Relaxed structures from a DFT study of BHBr adsorbed on Mo(110)

They can include metastable forms and reference structures, such as a clean host or a free molecule. Learned potentials proposed many of the starting structures, and made any amorphous part.

A slab (BBrHMo64), relaxed in rev-vdW-DF2 with the first 32 atoms held:
67
Lattice="10.9074 0 0 -3.6358 10.2836 0 0 0 22.5" pbc="T T F"
Mo 0 0 6
Mo 2.727 0 6
Mo 5.454 0 6
Mo 8.181 0 6
Mo -0.909 2.571 6
Mo 1.818 2.571 6
Mo 4.545 2.571 6
Mo 7.272 2.571 6
Mo -1.818 5.142 6
Mo 0.909 5.142 6
Mo 3.636 5.142 6
Mo 6.363 5.142 6
Mo -2.727 7.713 6
Mo 0 7.713 6
Mo 2.727 7.713 6
Mo 5.454 7.713 6
Mo 0.909 1.285 8.226
Mo 3.636 1.285 8.226
Mo 6.363 1.285 8.226
Mo 9.089 1.285 8.226
Mo 0 3.856 8.226
Mo 2.727 3.856 8.226
Mo 5.454 3.856 8.226
Mo 8.181 3.856 8.226
Mo -0.909 6.427 8.226
Mo 1.818 6.427 8.226
Mo 4.545 6.427 8.226
Mo 7.272 6.427 8.226
Mo -1.818 8.998 8.226
Mo 0.909 8.998 8.226
Mo 3.636 8.998 8.226
Mo 6.363 8.998 8.226
Mo 8.181 0.002 10.445
Mo 2.715 7.696 10.447
Mo 2.726 0.002 10.455
Mo 10.897 0.008 10.479
Mo -0.9 2.584 10.462
Mo 1.824 2.569 10.465
Mo 4.554 2.568 10.462
Mo 7.282 2.564 10.479
Mo 0.909 5.142 10.472
Mo 3.641 5.138 10.466
Mo 6.365 5.141 10.455
Mo 9.086 5.147 10.465
Mo -0.005 7.717 10.466
Mo 5.451 7.715 10.47
Mo 8.175 7.72 10.461
Mo 1.821 10.281 10.47
Mo 0.953 1.285 12.596
Mo 3.653 1.285 12.606
Mo 6.366 1.296 12.618
Mo 5.465 3.845 12.608
Mo 0.013 3.874 12.591
Mo 2.734 3.857 12.597
Mo 8.166 3.898 12.597
Mo -0.911 6.434 12.597
Mo 1.816 6.425 12.597
Mo 4.558 6.401 12.591
Mo 7.266 6.442 12.606
Mo -1.833 9.005 12.608
Mo 0.879 9.003 12.59
Mo 3.623 8.979 12.64
Mo 6.372 9.002 12.615
Mo 9.124 1.34 12.684
B 4.514 10.236 14.119
H 3.824 9.271 14.58
Br 9.013 1.131 15.491

A slab (BBrHMo64), relaxed in rev-vdW-DF2 with the first 32 atoms held:
67
Lattice="10.9074 0 0 -3.6358 10.2836 0 0 0 22.5" pbc="T T F"
Mo 0 0 6
Mo 2.727 0 6
Mo 5.454 0 6
Mo 8.181 0 6
Mo -0.909 2.571 6
Mo 1.818 2.571 6
Mo 4.545 2.571 6
Mo 7.272 2.571 6
Mo -1.818 5.142 6
Mo 0.909 5.142 6
Mo 3.636 5.142 6
Mo 6.363 5.142 6
Mo -2.727 7.713 6
Mo 0 7.713 6
Mo 2.727 7.713 6
Mo 5.454 7.713 6
Mo 0.909 1.285 8.226
Mo 3.636 1.285 8.226
Mo 6.363 1.285 8.226
Mo 9.089 1.285 8.226
Mo 0 3.856 8.226
Mo 2.727 3.856 8.226
Mo 5.454 3.856 8.226
Mo 8.181 3.856 8.226
Mo -0.909 6.427 8.226
Mo 1.818 6.427 8.226
Mo 4.545 6.427 8.226
Mo 7.272 6.427 8.226
Mo -1.818 8.998 8.226
Mo 0.909 8.998 8.226
Mo 3.636 8.998 8.226
Mo 6.363 8.998 8.226
Mo 8.192 0.016 10.448
Mo 2.725 7.711 10.446
Mo -0.909 2.571 10.471
Mo 1.821 2.566 10.465
Mo 4.543 2.571 10.455
Mo 7.266 2.574 10.466
Mo 0.9 5.129 10.462
Mo 3.625 5.149 10.479
Mo 6.354 5.145 10.462
Mo 9.083 5.143 10.464
Mo -2.726 7.711 10.455
Mo 0.01 7.705 10.479
Mo 5.45 7.715 10.47
Mo -3.631 10.28 10.466
Mo -0.903 10.276 10.462
Mo 1.821 10.281 10.47
Mo 0.911 1.279 12.597
Mo 3.641 1.27 12.606
Mo 6.348 1.312 12.591
Mo 9.091 1.288 12.596
Mo -0.013 3.839 12.591
Mo 2.741 3.815 12.596
Mo 5.443 3.868 12.607
Mo 8.174 3.856 12.597
Mo -0.953 6.427 12.596
Mo 4.543 6.418 12.616
Mo 7.255 6.428 12.606
Mo -1.804 8.992 12.608
Mo 0.9 8.993 12.616
Mo 3.649 9.017 12.641
Mo 6.392 8.994 12.591
Mo 1.781 6.375 12.685
B 2.76 7.76 14.119
H 3.446 8.731 14.578
Br 1.92 6.573 15.497

A slab (BBrHMo64), relaxed in rev-vdW-DF2 with the first 32 atoms held:
67
Lattice="10.9074 0 0 -3.6358 10.2836 0 0 0 22.5" pbc="T T F"
Mo 0 0 6
Mo 2.727 0 6
Mo 5.454 0 6
Mo 8.181 0 6
Mo -0.909 2.571 6
Mo 1.818 2.571 6
Mo 4.545 2.571 6
Mo 7.272 2.571 6
Mo -1.818 5.142 6
Mo 0.909 5.142 6
Mo 3.636 5.142 6
Mo 6.363 5.142 6
Mo -2.727 7.713 6
Mo 0 7.713 6
Mo 2.727 7.713 6
Mo 5.454 7.713 6
Mo 0.909 1.285 8.226
Mo 3.636 1.285 8.226
Mo 6.363 1.285 8.226
Mo 9.089 1.285 8.226
Mo 0 3.856 8.226
Mo 2.727 3.856 8.226
Mo 5.454 3.856 8.226
Mo 8.181 3.856 8.226
Mo -0.909 6.427 8.226
Mo 1.818 6.427 8.226
Mo 4.545 6.427 8.226
Mo 7.272 6.427 8.226
Mo -1.818 8.998 8.226
Mo 0.909 8.998 8.226
Mo 3.636 8.998 8.226
Mo 6.363 8.998 8.226
Mo 5.486 0.022 10.425
Mo 9.081 5.123 10.446
Mo 2.735 0.002 10.474
Mo 8.188 -0.001 10.46
Mo -0.904 2.567 10.463
Mo 1.818 2.571 10.451
Mo 4.54 2.571 10.466
Mo 7.279 2.581 10.467
Mo 0.908 5.148 10.477
Mo 6.359 5.145 10.465
Mo 3.624 5.152 10.467
Mo -2.721 7.706 10.469
Mo -0.003 7.71 10.472
Mo 2.727 7.718 10.464
Mo 5.452 7.715 10.458
Mo -3.629 10.282 10.463
Mo 0.916 1.291 12.621
Mo 3.621 1.307 12.605
Mo 6.363 1.279 12.585
Mo 9.08 1.289 12.595
Mo 0.007 3.808 12.578
Mo 5.46 3.849 12.603
Mo 2.721 3.858 12.608
Mo 8.172 3.857 12.593
Mo -0.942 6.412 12.616
Mo 4.518 6.433 12.605
Mo 7.257 6.425 12.595
Mo 0.964 9.042 12.574
Mo 3.654 9.001 12.616
Mo 6.348 8.991 12.614
Mo 1.859 6.381 12.687
Mo -1.908 9.046 12.698
B -0.387 8.196 14.073
H -1.41 8.73 14.619
Br 0.255 6.497 15.057

A slab (BBrHMo64), relaxed in rev-vdW-DF2 with the first 32 atoms held:
67
Lattice="10.9074 0 0 -3.6358 10.2836 0 0 0 22.5" pbc="T T F"
Mo 0 0 6
Mo 2.727 0 6
Mo 5.454 0 6
Mo 8.181 0 6
Mo -0.909 2.571 6
Mo 1.818 2.571 6
Mo 4.545 2.571 6
Mo 7.272 2.571 6
Mo -1.818 5.142 6
Mo 0.909 5.142 6
Mo 3.636 5.142 6
Mo 6.363 5.142 6
Mo -2.727 7.713 6
Mo 0 7.713 6
Mo 2.727 7.713 6
Mo 5.454 7.713 6
Mo 0.909 1.285 8.226
Mo 3.636 1.285 8.226
Mo 6.363 1.285 8.226
Mo 9.089 1.285 8.226
Mo 0 3.856 8.226
Mo 2.727 3.856 8.226
Mo 5.454 3.856 8.226
Mo 8.181 3.856 8.226
Mo -0.909 6.427 8.226
Mo 1.818 6.427 8.226
Mo 4.545 6.427 8.226
Mo 7.272 6.427 8.226
Mo -1.818 8.998 8.226
Mo 0.909 8.998 8.226
Mo 3.636 8.998 8.226
Mo 6.363 8.998 8.226
Mo 4.53 2.554 10.449
Mo -2.714 7.739 10.442
Mo 2.726 -0.001 10.47
Mo 10.901 0.007 10.462
Mo 1.81 2.573 10.46
Mo 7.264 2.576 10.484
Mo 9.985 2.576 10.464
Mo 0.905 5.139 10.456
Mo 3.644 5.135 10.479
Mo 6.361 5.136 10.457
Mo 9.083 5.15 10.467
Mo 0.009 7.711 10.469
Mo 2.739 7.703 10.469
Mo 5.457 7.713 10.464
Mo 1.824 10.279 10.47
Mo 4.544 10.28 10.453
Mo 6.374 1.249 12.581
Mo 0.901 1.285 12.601
Mo 3.621 1.27 12.591
Mo 9.101 1.265 12.604
Mo 2.691 3.847 12.604
Mo -0.028 3.861 12.604
Mo -0.869 6.425 12.603
Mo 1.817 6.412 12.611
Mo 7.315 6.477 12.595
Mo -1.812 9.008 12.588
Mo 0.905 8.993 12.604
Mo 3.652 8.956 12.608
Mo 6.344 9.026 12.593
Mo 5.377 3.829 12.661
Mo 8.18 3.814 12.661
Mo 4.521 6.397 12.659
B 6.35 5.236 14.04
H 6.983 6.18 14.582
Br 6.635 3.451 15.118
